Relaxed structures from a DFT study of these cases:
- a 2-atom Al cluster on Ru(0001), with a quarter layer of O in hcp hollows (2×2)
- a single Al adatom on Ru(0001), with a quarter layer of O in hcp hollows (2×2)
- a 3-atom Al cluster on Ru(0001), with a quarter layer of O in hcp hollows (2×2)
- a 4-atom Al cluster on Ru(0001), with a quarter layer of O in hcp hollows (2×2)
- a 5-atom Al cluster on Ru(0001), with a quarter layer of O in hcp hollows (2×2)
- a 6-atom Al cluster on Ru(0001), with a quarter layer of O in hcp hollows (2×2)

They can include metastable forms and reference structures, such as a clean host or a free molecule. Learned potentials proposed many of the starting structures, and made any amorphous part.

A slab (Al3O4Ru64), relaxed in RPBE with the first 32 atoms held:
71
Lattice="10.788 0 0 -5.394 9.3427 0 0 0 26" pbc="T T F"
Ru -0.004 1.56 2
Ru 2.693 1.56 2
Ru 5.39 1.56 2
Ru 8.087 1.56 2
Ru -1.353 3.896 2
Ru 1.344 3.896 2
Ru 4.041 3.896 2
Ru 6.738 3.896 2
Ru -2.701 6.231 2
Ru -0.004 6.231 2
Ru 2.693 6.231 2
Ru 5.39 6.231 2
Ru -4.05 8.567 2
Ru -1.353 8.567 2
Ru 1.344 8.567 2
Ru 4.041 8.567 2
Ru 1.344 0.781 4.126
Ru 4.041 0.781 4.126
Ru 6.738 0.781 4.126
Ru 9.435 0.781 4.126
Ru -0.004 3.117 4.126
Ru 2.693 3.117 4.126
Ru 5.39 3.117 4.126
Ru 8.087 3.117 4.126
Ru -1.353 5.453 4.126
Ru 1.344 5.453 4.126
Ru 4.041 5.453 4.126
Ru 6.738 5.453 4.126
Ru -2.701 7.788 4.126
Ru -0.004 7.788 4.126
Ru 2.693 7.788 4.126
Ru 5.39 7.788 4.126
Ru -0.003 1.56 6.245
Ru 2.692 1.54 6.313
Ru 8.094 1.543 6.314
Ru 5.382 1.56 6.253
Ru -1.337 3.898 6.313
Ru 1.327 3.904 6.313
Ru 4.045 3.897 6.276
Ru 6.73 3.911 6.313
Ru -2.703 6.229 6.262
Ru -0.005 6.216 6.324
Ru 2.69 6.223 6.253
Ru 5.4 6.215 6.313
Ru -4.039 8.578 6.313
Ru -1.366 8.573 6.324
Ru 1.353 8.571 6.289
Ru 4.031 8.581 6.314
Ru 2.695 3.118 8.344
Ru 8.066 3.115 8.412
Ru 5.374 3.166 8.409
Ru 4.077 5.414 8.409
Ru 0.008 7.794 8.373
Ru 5.378 7.77 8.412
Ru 1.41 0.742 8.466
Ru 3.998 0.752 8.468
Ru 6.732 0.757 8.45
Ru 9.424 0.774 8.505
Ru -0.005 3.193 8.466
Ru -1.27 5.404 8.464
Ru 1.298 5.428 8.469
Ru 6.66 5.407 8.495
Ru 2.669 7.793 8.45
Ru -2.701 7.883 8.464
O -2.683 6.241 9.62
O 0.072 1.603 9.686
O 5.283 1.693 9.925
O 2.756 6.071 9.926
Al 8.082 0 10.579
Al 6.886 2.357 10.59
Al 4.132 7.128 10.59

A slab (Al3O4Ru64), relaxed in PBEsol with the first 32 atoms held:
71
Lattice="10.788 0 0 -5.394 9.3427 0 0 0 26" pbc="T T F"
Ru -0.004 1.56 2
Ru 2.693 1.56 2
Ru 5.39 1.56 2
Ru 8.087 1.56 2
Ru -1.353 3.896 2
Ru 1.344 3.896 2
Ru 4.041 3.896 2
Ru 6.738 3.896 2
Ru -2.701 6.231 2
Ru -0.004 6.231 2
Ru 2.693 6.231 2
Ru 5.39 6.231 2
Ru -4.05 8.567 2
Ru -1.353 8.567 2
Ru 1.344 8.567 2
Ru 4.041 8.567 2
Ru 1.344 0.781 4.126
Ru 4.041 0.781 4.126
Ru 6.738 0.781 4.126
Ru 9.435 0.781 4.126
Ru -0.004 3.117 4.126
Ru 2.693 3.117 4.126
Ru 5.39 3.117 4.126
Ru 8.087 3.117 4.126
Ru -1.353 5.453 4.126
Ru 1.344 5.453 4.126
Ru 4.041 5.453 4.126
Ru 6.738 5.453 4.126
Ru -2.701 7.788 4.126
Ru -0.004 7.788 4.126
Ru 2.693 7.788 4.126
Ru 5.39 7.788 4.126
Ru -0.002 1.56 6.201
Ru 5.38 1.56 6.201
Ru 4.044 3.896 6.222
Ru -2.703 6.229 6.219
Ru 2.689 6.22 6.201
Ru 1.353 8.571 6.23
Ru 2.693 1.538 6.255
Ru 8.094 1.54 6.253
Ru -1.333 3.899 6.254
Ru 1.327 3.905 6.255
Ru 6.723 3.911 6.252
Ru -0.003 6.214 6.262
Ru 5.397 6.209 6.253
Ru -4.036 8.58 6.254
Ru -1.366 8.575 6.262
Ru 4.028 8.582 6.253
Ru 2.696 3.118 8.249
Ru 6.733 0.749 8.335
Ru 8.065 3.118 8.302
Ru 5.374 3.175 8.311
Ru 4.084 5.409 8.311
Ru 0.007 7.793 8.272
Ru 2.663 7.798 8.335
Ru 5.38 7.768 8.302
Ru 1.414 0.74 8.354
Ru 3.992 0.749 8.362
Ru 9.412 0.767 8.389
Ru -0.004 3.196 8.354
Ru -1.264 5.401 8.352
Ru 1.293 5.425 8.362
Ru 6.652 5.402 8.38
Ru -2.701 7.889 8.352
O -2.689 6.237 9.441
O 0.061 1.597 9.509
O 5.299 1.664 9.734
O 2.739 6.099 9.734
Al 6.884 2.34 10.417
Al 4.117 7.135 10.417
Al 2.67 9.332 10.414

A slab (Al4O4Ru64), relaxed in r2SCAN+rVV10 with the first 32 atoms held:
72
Lattice="10.788 0 0 -5.394 9.3427 0 0 0 26" pbc="T T F"
Ru -0.004 1.56 2
Ru 2.693 1.56 2
Ru 5.39 1.56 2
Ru 8.087 1.56 2
Ru -1.353 3.896 2
Ru 1.344 3.896 2
Ru 4.041 3.896 2
Ru 6.738 3.896 2
Ru -2.701 6.231 2
Ru -0.004 6.231 2
Ru 2.693 6.231 2
Ru 5.39 6.231 2
Ru -4.05 8.567 2
Ru -1.353 8.567 2
Ru 1.344 8.567 2
Ru 4.041 8.567 2
Ru 1.344 0.781 4.126
Ru 4.041 0.781 4.126
Ru 6.738 0.781 4.126
Ru 9.435 0.781 4.126
Ru -0.004 3.117 4.126
Ru 2.693 3.117 4.126
Ru 5.39 3.117 4.126
Ru 8.087 3.117 4.126
Ru -1.353 5.453 4.126
Ru 1.344 5.453 4.126
Ru 4.041 5.453 4.126
Ru 6.738 5.453 4.126
Ru -2.701 7.788 4.126
Ru -0.004 7.788 4.126
Ru 2.693 7.788 4.126
Ru 5.39 7.788 4.126
Ru 2.701 1.548 6.244
Ru 0.003 1.572 6.203
Ru 5.373 1.563 6.203
Ru 1.326 3.894 6.244
Ru 4.046 3.912 6.244
Ru -2.704 6.232 6.228
Ru 2.696 6.219 6.204
Ru 8.08 1.542 6.252
Ru -1.341 3.902 6.254
Ru 6.724 3.908 6.268
Ru -0.01 6.215 6.268
Ru 5.386 6.217 6.254
Ru -4.035 8.573 6.268
Ru -1.366 8.577 6.254
Ru 1.363 8.572 6.252
Ru 4.026 8.581 6.252
Ru 1.41 0.764 8.334
Ru 2.691 3.118 8.253
Ru 8.075 3.116 8.317
Ru 5.369 3.185 8.335
Ru 1.292 5.404 8.334
Ru 0.002 7.781 8.317
Ru 5.394 7.799 8.316
Ru 4.014 0.754 8.357
Ru 6.723 0.773 8.355
Ru 9.431 0.797 8.36
Ru -0.018 3.152 8.357
Ru -1.265 5.375 8.374
Ru 4.076 5.445 8.357
Ru 6.623 5.414 8.374
Ru 2.707 7.783 8.359
Ru -2.68 7.906 8.374
O -2.703 6.231 9.428
O 0.141 1.58 9.771
O 5.293 1.679 9.771
O 2.636 6.092 9.77
Al 6.859 2.349 10.437
Al 1.271 7.11 10.437
Al 5.334 9.231 10.437
Al 8.082 0.003 10.466

A slab (Al4O4Ru64, net moment 0.6 μB), relaxed in r2SCAN+rVV10 with the first 32 atoms held:
72
Lattice="10.788 0 0 -5.394 9.3427 0 0 0 26" pbc="T T F"
Ru -0.004 1.56 2
Ru 2.693 1.56 2
Ru 5.39 1.56 2
Ru 8.087 1.56 2
Ru -1.353 3.896 2
Ru 1.344 3.896 2
Ru 4.041 3.896 2
Ru 6.738 3.896 2
Ru -2.701 6.231 2
Ru -0.004 6.231 2
Ru 2.693 6.231 2
Ru 5.39 6.231 2
Ru -4.05 8.567 2
Ru -1.353 8.567 2
Ru 1.344 8.567 2
Ru 4.041 8.567 2
Ru 1.344 0.781 4.126
Ru 4.041 0.781 4.126
Ru 6.738 0.781 4.126
Ru 9.435 0.781 4.126
Ru -0.004 3.117 4.126
Ru 2.693 3.117 4.126
Ru 5.39 3.117 4.126
Ru 8.087 3.117 4.126
Ru -1.353 5.453 4.126
Ru 1.344 5.453 4.126
Ru 4.041 5.453 4.126
Ru 6.738 5.453 4.126
Ru -2.701 7.788 4.126
Ru -0.004 7.788 4.126
Ru 2.693 7.788 4.126
Ru 5.39 7.788 4.126
Ru 2.702 1.545 6.237
Ru 8.084 1.549 6.245
Ru 0.001 1.569 6.206
Ru 5.381 1.561 6.209
Ru -1.34 3.903 6.248
Ru 4.045 3.9 6.221
Ru -2.703 6.233 6.229
Ru 2.689 6.223 6.209
Ru 1.355 8.575 6.232
Ru 1.32 3.912 6.251
Ru 6.724 3.909 6.265
Ru -0.008 6.217 6.261
Ru 5.387 6.221 6.264
Ru -4.041 8.579 6.261
Ru -1.371 8.577 6.265
Ru 4.03 8.573 6.271
Ru 2.69 3.119 8.241
Ru 1.437 0.768 8.35
Ru 8.078 3.112 8.316
Ru -0.015 3.164 8.343
Ru 5.374 3.19 8.326
Ru 4.105 5.385 8.343
Ru 0.01 7.795 8.277
Ru 6.749 0.745 8.358
Ru 4.002 0.751 8.361
Ru 9.421 0.816 8.395
Ru -1.245 5.385 8.358
Ru 1.293 5.432 8.351
Ru 6.658 5.406 8.387
Ru 2.635 7.785 8.383
Ru 5.402 7.782 8.375
Ru -2.685 7.9 8.37
O -2.659 6.236 9.442
O 5.286 1.678 9.739
O 0.172 1.648 9.762
O 2.712 6.002 9.766
Al 6.858 2.326 10.435
Al 4.041 7.038 10.427
Al 5.394 9.313 10.431
Al 2.664 9.334 10.454

A slab (Al4O4Ru64), relaxed in r2SCAN+rVV10 with the first 32 atoms held:
72
Lattice="10.788 0 0 -5.394 9.3427 0 0 0 26" pbc="T T F"
Ru -0.004 1.56 2
Ru 2.693 1.56 2
Ru 5.39 1.56 2
Ru 8.087 1.56 2
Ru -1.353 3.896 2
Ru 1.344 3.896 2
Ru 4.041 3.896 2
Ru 6.738 3.896 2
Ru -2.701 6.231 2
Ru -0.004 6.231 2
Ru 2.693 6.231 2
Ru 5.39 6.231 2
Ru -4.05 8.567 2
Ru -1.353 8.567 2
Ru 1.344 8.567 2
Ru 4.041 8.567 2
Ru 1.344 0.781 4.126
Ru 4.041 0.781 4.126
Ru 6.738 0.781 4.126
Ru 9.435 0.781 4.126
Ru -0.004 3.117 4.126
Ru 2.693 3.117 4.126
Ru 5.39 3.117 4.126
Ru 8.087 3.117 4.126
Ru -1.353 5.453 4.126
Ru 1.344 5.453 4.126
Ru 4.041 5.453 4.126
Ru 6.738 5.453 4.126
Ru -2.701 7.788 4.126
Ru -0.004 7.788 4.126
Ru 2.693 7.788 4.126
Ru 5.39 7.788 4.126
Ru 2.709 1.542 6.234
Ru -0.015 1.562 6.217
Ru 5.389 1.56 6.228
Ru 6.715 3.89 6.234
Ru -2.695 6.24 6.217
Ru 2.696 6.221 6.217
Ru 1.351 8.59 6.234
Ru 8.082 1.532 6.253
Ru -1.329 3.913 6.253
Ru 1.317 3.908 6.253
Ru 4.067 3.905 6.253
Ru -0.002 6.202 6.254
Ru 5.394 6.221 6.262
Ru -4.043 8.576 6.261
Ru -1.374 8.585 6.253
Ru 4.03 8.569 6.261
Ru 1.415 0.805 8.329
Ru 2.684 3.122 8.25
Ru 8.095 3.121 8.25
Ru 6.723 5.38 8.329
Ru -0.005 7.779 8.251
Ru 2.637 7.838 8.329
Ru 3.958 0.728 8.356
Ru 6.827 0.736 8.355
Ru 9.365 0.764 8.377
Ru -0.007 3.188 8.364
Ru 5.384 3.216 8.356
Ru -1.291 5.42 8.365
Ru 1.284 5.415 8.365
Ru 4.091 5.401 8.377
Ru -2.682 7.857 8.376
Ru 5.39 7.788 8.472
O 5.39 1.56 9.457
O -0.03 1.629 9.747
O -2.629 6.219 9.748
O 2.646 6.174 9.747
Al 0.438 0.059 10.504
Al 6.564 6.598 10.503
Al 3.77 7.367 10.504
Al 5.389 7.789 12.4

A slab (Al4O4Ru64), relaxed in r2SCAN+rVV10 with the first 32 atoms held:
72
Lattice="10.788 0 0 -5.394 9.3427 0 0 0 26" pbc="T T F"
Ru -0.004 1.56 2
Ru 2.693 1.56 2
Ru 5.39 1.56 2
Ru 8.087 1.56 2
Ru -1.353 3.896 2
Ru 1.344 3.896 2
Ru 4.041 3.896 2
Ru 6.738 3.896 2
Ru -2.701 6.231 2
Ru -0.004 6.231 2
Ru 2.693 6.231 2
Ru 5.39 6.231 2
Ru -4.05 8.567 2
Ru -1.353 8.567 2
Ru 1.344 8.567 2
Ru 4.041 8.567 2
Ru 1.344 0.781 4.126
Ru 4.041 0.781 4.126
Ru 6.738 0.781 4.126
Ru 9.435 0.781 4.126
Ru -0.004 3.117 4.126
Ru 2.693 3.117 4.126
Ru 5.39 3.117 4.126
Ru 8.087 3.117 4.126
Ru -1.353 5.453 4.126
Ru 1.344 5.453 4.126
Ru 4.041 5.453 4.126
Ru 6.738 5.453 4.126
Ru -2.701 7.788 4.126
Ru -0.004 7.788 4.126
Ru 2.693 7.788 4.126
Ru 5.39 7.788 4.126
Ru 8.071 1.542 6.234
Ru 0.006 1.561 6.218
Ru 5.39 1.56 6.228
Ru 4.065 3.89 6.234
Ru -2.705 6.221 6.218
Ru 2.686 6.239 6.218
Ru -1.36 8.59 6.234
Ru 2.698 1.532 6.252
Ru -1.325 3.908 6.253
Ru 1.32 3.913 6.253
Ru 6.712 3.905 6.253
Ru -0.006 6.202 6.253
Ru 5.386 6.22 6.262
Ru -4.038 8.568 6.262
Ru 1.367 8.585 6.253
Ru 4.034 8.576 6.262
Ru 2.684 3.121 8.249
Ru 8.095 3.122 8.249
Ru -0.004 7.779 8.249
Ru 9.363 0.804 8.33
Ru 4.057 5.38 8.329
Ru -2.646 7.839 8.33
Ru 3.952 0.736 8.355
Ru 6.822 0.728 8.355
Ru 1.415 0.765 8.375
Ru -0.001 3.189 8.364
Ru 5.394 3.217 8.355
Ru -1.293 5.415 8.363
Ru 1.281 5.418 8.364
Ru 6.688 5.4 8.376
Ru 2.672 7.859 8.377
Ru 5.39 7.788 8.473
O 5.39 1.56 9.457
O 0.021 1.632 9.748
O -2.652 6.173 9.748
O 2.617 6.218 9.747
Al 10.358 0.059 10.504
Al 4.206 6.611 10.503
Al -3.786 7.353 10.505
Al 5.39 7.788 12.402

A slab (Al4O4Ru64), relaxed in r2SCAN+rVV10 with the first 32 atoms held:
72
Lattice="10.788 0 0 -5.394 9.3427 0 0 0 26" pbc="T T F"
Ru -0.004 1.56 2
Ru 2.693 1.56 2
Ru 5.39 1.56 2
Ru 8.087 1.56 2
Ru -1.353 3.896 2
Ru 1.344 3.896 2
Ru 4.041 3.896 2
Ru 6.738 3.896 2
Ru -2.701 6.231 2
Ru -0.004 6.231 2
Ru 2.693 6.231 2
Ru 5.39 6.231 2
Ru -4.05 8.567 2
Ru -1.353 8.567 2
Ru 1.344 8.567 2
Ru 4.041 8.567 2
Ru 1.344 0.781 4.126
Ru 4.041 0.781 4.126
Ru 6.738 0.781 4.126
Ru 9.435 0.781 4.126
Ru -0.004 3.117 4.126
Ru 2.693 3.117 4.126
Ru 5.39 3.117 4.126
Ru 8.087 3.117 4.126
Ru -1.353 5.453 4.126
Ru 1.344 5.453 4.126
Ru 4.041 5.453 4.126
Ru 6.738 5.453 4.126
Ru -2.701 7.788 4.126
Ru -0.004 7.788 4.126
Ru 2.693 7.788 4.126
Ru 5.39 7.788 4.126
Ru -0.002 1.559 6.216
Ru 2.652 1.562 6.242
Ru 5.413 1.571 6.226
Ru 8.088 1.562 6.243
Ru -1.354 3.893 6.243
Ru -2.699 6.205 6.226
Ru 2.698 6.228 6.224
Ru -4.072 8.601 6.243
Ru -1.335 8.557 6.159
Ru 1.331 3.905 6.271
Ru 4.049 3.911 6.256
Ru 6.738 3.896 6.258
Ru -0.002 6.237 6.259
Ru 5.38 6.217 6.256
Ru 1.341 8.562 6.258
Ru 4.027 8.574 6.272
Ru 4.051 0.757 8.205
Ru -2.675 7.791 8.205
Ru 6.805 0.777 8.341
Ru 2.723 3.115 8.323
Ru 5.374 3.143 8.314
Ru 8.04 3.144 8.293
Ru -1.316 5.397 8.341
Ru 6.708 5.453 8.314
Ru 5.407 7.763 8.323
Ru 9.371 0.742 8.365
Ru -0.003 3.192 8.365
Ru 1.265 5.4 8.38
Ru 4.138 5.397 8.384
Ru 2.699 7.883 8.38
Ru -0.064 7.823 8.463
Ru 1.406 0.746 8.582
O 2.71 6.221 9.471
O -0.154 1.646 9.568
Al 5.378 0.235 10.341
Al 3.174 1.711 10.34
Al -1.558 6.907 10.341
Al -3.936 8.082 10.34
O 4.324 1.048 11.446
O -2.788 7.416 11.447

A slab (Al4O4Ru64), relaxed in RPBE with the first 32 atoms held:
72
Lattice="10.788 0 0 -5.394 9.3427 0 0 0 26" pbc="T T F"
Ru -0.004 1.56 2
Ru 2.693 1.56 2
Ru 5.39 1.56 2
Ru 8.087 1.56 2
Ru -1.353 3.896 2
Ru 1.344 3.896 2
Ru 4.041 3.896 2
Ru 6.738 3.896 2
Ru -2.701 6.231 2
Ru -0.004 6.231 2
Ru 2.693 6.231 2
Ru 5.39 6.231 2
Ru -4.05 8.567 2
Ru -1.353 8.567 2
Ru 1.344 8.567 2
Ru 4.041 8.567 2
Ru 1.344 0.781 4.126
Ru 4.041 0.781 4.126
Ru 6.738 0.781 4.126
Ru 9.435 0.781 4.126
Ru -0.004 3.117 4.126
Ru 2.693 3.117 4.126
Ru 5.39 3.117 4.126
Ru 8.087 3.117 4.126
Ru -1.353 5.453 4.126
Ru 1.344 5.453 4.126
Ru 4.041 5.453 4.126
Ru 6.738 5.453 4.126
Ru -2.701 7.788 4.126
Ru -0.004 7.788 4.126
Ru 2.693 7.788 4.126
Ru 5.39 7.788 4.126
Ru 2.702 1.547 6.296
Ru 8.084 1.544 6.304
Ru 0.003 1.567 6.25
Ru 5.382 1.561 6.251
Ru -1.344 3.902 6.309
Ru 1.33 3.894 6.296
Ru 4.048 3.909 6.296
Ru 6.732 3.906 6.321
Ru -2.7 6.231 6.262
Ru -0.01 6.219 6.322
Ru 2.697 6.222 6.251
Ru 5.393 6.22 6.309
Ru -4.036 8.567 6.322
Ru -1.362 8.57 6.309
Ru 1.36 8.571 6.304
Ru 4.031 8.577 6.304
Ru 2.693 3.116 8.338
Ru 1.399 0.77 8.425
Ru 4.024 0.757 8.44
Ru -0.015 3.144 8.439
Ru 8.08 3.11 8.41
Ru 5.374 3.169 8.424
Ru 1.309 5.412 8.424
Ru 4.072 5.448 8.439
Ru 0.006 7.785 8.41
Ru 5.388 7.798 8.41
Ru 6.721 0.78 8.458
Ru 9.445 0.798 8.457
Ru -1.277 5.387 8.475
Ru 6.645 5.42 8.475
Ru 2.704 7.772 8.457
Ru -2.681 7.886 8.474
O -2.7 6.231 9.602
O 0.167 1.587 9.936
O 5.281 1.694 9.936
O 2.633 6.069 9.936
Al 8.087 0.003 10.625
Al 6.873 2.379 10.598
Al 1.243 7.105 10.598
Al 5.358 9.208 10.597

A slab (Al4O4Ru64), relaxed in PBEsol with the first 32 atoms held:
72
Lattice="10.788 0 0 -5.394 9.3427 0 0 0 26" pbc="T T F"
Ru -0.004 1.56 2
Ru 2.693 1.56 2
Ru 5.39 1.56 2
Ru 8.087 1.56 2
Ru -1.353 3.896 2
Ru 1.344 3.896 2
Ru 4.041 3.896 2
Ru 6.738 3.896 2
Ru -2.701 6.231 2
Ru -0.004 6.231 2
Ru 2.693 6.231 2
Ru 5.39 6.231 2
Ru -4.05 8.567 2
Ru -1.353 8.567 2
Ru 1.344 8.567 2
Ru 4.041 8.567 2
Ru 1.344 0.781 4.126
Ru 4.041 0.781 4.126
Ru 6.738 0.781 4.126
Ru 9.435 0.781 4.126
Ru -0.004 3.117 4.126
Ru 2.693 3.117 4.126
Ru 5.39 3.117 4.126
Ru 8.087 3.117 4.126
Ru -1.353 5.453 4.126
Ru 1.344 5.453 4.126
Ru 4.041 5.453 4.126
Ru 6.738 5.453 4.126
Ru -2.701 7.788 4.126
Ru -0.004 7.788 4.126
Ru 2.693 7.788 4.126
Ru 5.39 7.788 4.126
Ru 2.703 1.547 6.24
Ru 8.082 1.542 6.243
Ru 0.005 1.569 6.198
Ru 5.378 1.561 6.198
Ru -1.338 3.901 6.249
Ru 1.33 3.893 6.24
Ru 4.048 3.909 6.24
Ru -2.7 6.231 6.221
Ru 2.699 6.218 6.198
Ru 5.389 6.215 6.249
Ru -1.364 8.575 6.249
Ru 1.363 8.571 6.244
Ru 4.029 8.579 6.244
Ru 6.727 3.907 6.259
Ru -0.007 6.214 6.26
Ru -4.033 8.572 6.259
Ru 2.694 3.116 8.246
Ru 1.404 0.766 8.322
Ru 4.02 0.758 8.343
Ru 6.725 0.774 8.345
Ru 9.438 0.797 8.343
Ru -0.012 3.147 8.343
Ru 8.08 3.114 8.302
Ru 5.374 3.175 8.321
Ru 1.304 5.409 8.322
Ru 4.074 5.444 8.343
Ru 0.002 7.782 8.302
Ru 2.707 7.778 8.344
Ru 5.392 7.795 8.302
Ru -1.267 5.38 8.362
Ru 6.635 5.415 8.362
Ru -2.68 7.897 8.362
O -2.7 6.231 9.419
O 0.135 1.585 9.746
O 5.3 1.665 9.745
O 2.648 6.099 9.745
Al 8.088 0.002 10.446
Al 6.878 2.365 10.421
Al 1.252 7.115 10.422
Al 5.344 9.211 10.421

A slab (Al4O4Ru64), relaxed in RPBE with the first 32 atoms held:
72
Lattice="10.788 0 0 -5.394 9.3427 0 0 0 26" pbc="T T F"
Ru -0.004 1.56 2
Ru 2.693 1.56 2
Ru 5.39 1.56 2
Ru 8.087 1.56 2
Ru -1.353 3.896 2
Ru 1.344 3.896 2
Ru 4.041 3.896 2
Ru 6.738 3.896 2
Ru -2.701 6.231 2
Ru -0.004 6.231 2
Ru 2.693 6.231 2
Ru 5.39 6.231 2
Ru -4.05 8.567 2
Ru -1.353 8.567 2
Ru 1.344 8.567 2
Ru 4.041 8.567 2
Ru 1.344 0.781 4.126
Ru 4.041 0.781 4.126
Ru 6.738 0.781 4.126
Ru 9.435 0.781 4.126
Ru -0.004 3.117 4.126
Ru 2.693 3.117 4.126
Ru 5.39 3.117 4.126
Ru 8.087 3.117 4.126
Ru -1.353 5.453 4.126
Ru 1.344 5.453 4.126
Ru 4.041 5.453 4.126
Ru 6.738 5.453 4.126
Ru -2.701 7.788 4.126
Ru -0.004 7.788 4.126
Ru 2.693 7.788 4.126
Ru 5.39 7.788 4.126
Ru 2.7 1.54 6.308
Ru 8.071 1.546 6.293
Ru 0.004 1.562 6.26
Ru 5.39 1.56 6.266
Ru -1.332 3.905 6.301
Ru 1.326 3.909 6.301
Ru 4.061 3.889 6.293
Ru 6.717 3.9 6.308
Ru -2.704 6.223 6.26
Ru -0.007 6.209 6.301
Ru 2.687 6.238 6.26
Ru 5.387 6.228 6.321
Ru -4.046 8.566 6.321
Ru -1.357 8.587 6.293
Ru 1.358 8.583 6.308
Ru 4.04 8.57 6.321
Ru 2.682 3.122 8.344
Ru 8.097 3.123 8.344
Ru -0.004 7.776 8.344
Ru 9.39 0.813 8.426
Ru -0.002 3.151 8.438
Ru -1.324 5.433 8.438
Ru 1.313 5.438 8.438
Ru 4.037 5.397 8.426
Ru -2.651 7.812 8.426
Ru 3.962 0.741 8.455
Ru 6.813 0.733 8.455
Ru 1.39 0.782 8.471
Ru 5.394 3.205 8.455
Ru 6.716 5.412 8.471
Ru 2.669 7.827 8.471
Ru 5.39 7.788 8.565
O 5.39 1.56 9.614
O 0.014 1.647 9.943
O -2.634 6.172 9.943
O 2.608 6.203 9.943
Al 10.359 0.046 10.686
Al 4.217 6.62 10.686
Al -3.8 7.356 10.686
Al 5.39 7.788 12.687

A slab (Al4O4Ru64), relaxed in PBEsol with the first 32 atoms held:
72
Lattice="10.788 0 0 -5.394 9.3427 0 0 0 26" pbc="T T F"
Ru -0.004 1.56 2
Ru 2.693 1.56 2
Ru 5.39 1.56 2
Ru 8.087 1.56 2
Ru -1.353 3.896 2
Ru 1.344 3.896 2
Ru 4.041 3.896 2
Ru 6.738 3.896 2
Ru -2.701 6.231 2
Ru -0.004 6.231 2
Ru 2.693 6.231 2
Ru 5.39 6.231 2
Ru -4.05 8.567 2
Ru -1.353 8.567 2
Ru 1.344 8.567 2
Ru 4.041 8.567 2
Ru 1.344 0.781 4.126
Ru 4.041 0.781 4.126
Ru 6.738 0.781 4.126
Ru 9.435 0.781 4.126
Ru -0.004 3.117 4.126
Ru 2.693 3.117 4.126
Ru 5.39 3.117 4.126
Ru 8.087 3.117 4.126
Ru -1.353 5.453 4.126
Ru 1.344 5.453 4.126
Ru 4.041 5.453 4.126
Ru 6.738 5.453 4.126
Ru -2.701 7.788 4.126
Ru -0.004 7.788 4.126
Ru 2.693 7.788 4.126
Ru 5.39 7.788 4.126
Ru 2.697 1.534 6.248
Ru 8.07 1.544 6.229
Ru 0.006 1.561 6.21
Ru 5.39 1.56 6.223
Ru -1.329 3.907 6.246
Ru 1.323 3.911 6.246
Ru 4.063 3.889 6.229
Ru 6.714 3.905 6.248
Ru -2.705 6.221 6.21
Ru -0.007 6.205 6.246
Ru 2.686 6.239 6.21
Ru -1.358 8.589 6.229
Ru 1.365 8.583 6.248
Ru 5.387 6.223 6.257
Ru -4.041 8.568 6.257
Ru 4.036 8.573 6.257
Ru 2.684 3.121 8.242
Ru 8.095 3.123 8.242
Ru -0.003 7.778 8.243
Ru 3.957 0.737 8.344
Ru 6.818 0.73 8.344
Ru 9.371 0.809 8.315
Ru -0.001 3.179 8.345
Ru 5.394 3.212 8.344
Ru -1.301 5.419 8.345
Ru 1.289 5.424 8.345
Ru 4.049 5.383 8.315
Ru -2.645 7.83 8.315
Ru 1.407 0.769 8.365
Ru 6.696 5.404 8.365
Ru 2.672 7.849 8.365
Ru 5.39 7.788 8.447
O 5.39 1.56 9.44
O 0.025 1.643 9.725
O -2.644 6.164 9.726
O 2.606 6.216 9.725
Al 10.352 0.053 10.489
Al 4.214 6.61 10.488
Al -3.79 7.359 10.489
Al 5.39 7.788 12.413

A slab (Al5O4Ru64), relaxed in r2SCAN+rVV10 with the first 32 atoms held:
73
Lattice="10.788 0 0 -5.394 9.3427 0 0 0 26" pbc="T T F"
Ru -0.004 1.56 2
Ru 2.693 1.56 2
Ru 5.39 1.56 2
Ru 8.087 1.56 2
Ru -1.353 3.896 2
Ru 1.344 3.896 2
Ru 4.041 3.896 2
Ru 6.738 3.896 2
Ru -2.701 6.231 2
Ru -0.004 6.231 2
Ru 2.693 6.231 2
Ru 5.39 6.231 2
Ru -4.05 8.567 2
Ru -1.353 8.567 2
Ru 1.344 8.567 2
Ru 4.041 8.567 2
Ru 1.344 0.781 4.126
Ru 4.041 0.781 4.126
Ru 6.738 0.781 4.126
Ru 9.435 0.781 4.126
Ru -0.004 3.117 4.126
Ru 2.693 3.117 4.126
Ru 5.39 3.117 4.126
Ru 8.087 3.117 4.126
Ru -1.353 5.453 4.126
Ru 1.344 5.453 4.126
Ru 4.041 5.453 4.126
Ru 6.738 5.453 4.126
Ru -2.701 7.788 4.126
Ru -0.004 7.788 4.126
Ru 2.693 7.788 4.126
Ru 5.39 7.788 4.126
Ru 2.698 1.531 6.245
Ru 8.085 1.549 6.248
Ru 0.003 1.556 6.193
Ru 5.384 1.561 6.21
Ru -1.344 3.902 6.248
Ru 4.047 3.917 6.236
Ru -2.705 6.235 6.21
Ru 2.69 6.232 6.196
Ru 5.374 6.215 6.236
Ru -4.022 8.576 6.245
Ru 1.332 3.917 6.258
Ru 6.733 3.898 6.254
Ru 0.007 6.216 6.264
Ru -1.371 8.578 6.255
Ru 1.363 8.565 6.264
Ru 4.017 8.567 6.259
Ru 1.42 0.738 8.333
Ru 2.695 3.106 8.256
Ru 5.353 3.2 8.334
Ru 4.126 5.404 8.348
Ru 6.647 5.443 8.334
Ru -0.019 7.797 8.293
Ru 5.401 7.792 8.256
Ru 3.987 0.746 8.357
Ru 6.732 0.756 8.393
Ru 9.442 0.751 8.371
Ru 0.025 3.127 8.371
Ru 8.094 3.113 8.39
Ru 1.313 5.429 8.428
Ru -1.334 5.471 8.393
Ru 2.698 7.827 8.428
Ru -2.697 7.853 8.357
O 2.805 6.167 9.553
O 0.167 1.461 9.732
O 5.223 1.705 9.761
O -2.909 6.303 9.761
Al 8.076 0.031 10.399
Al -0.034 4.669 10.399
Al 6.753 2.348 10.516
Al 8.086 4.656 10.516
Al -1.22 2.262 10.578
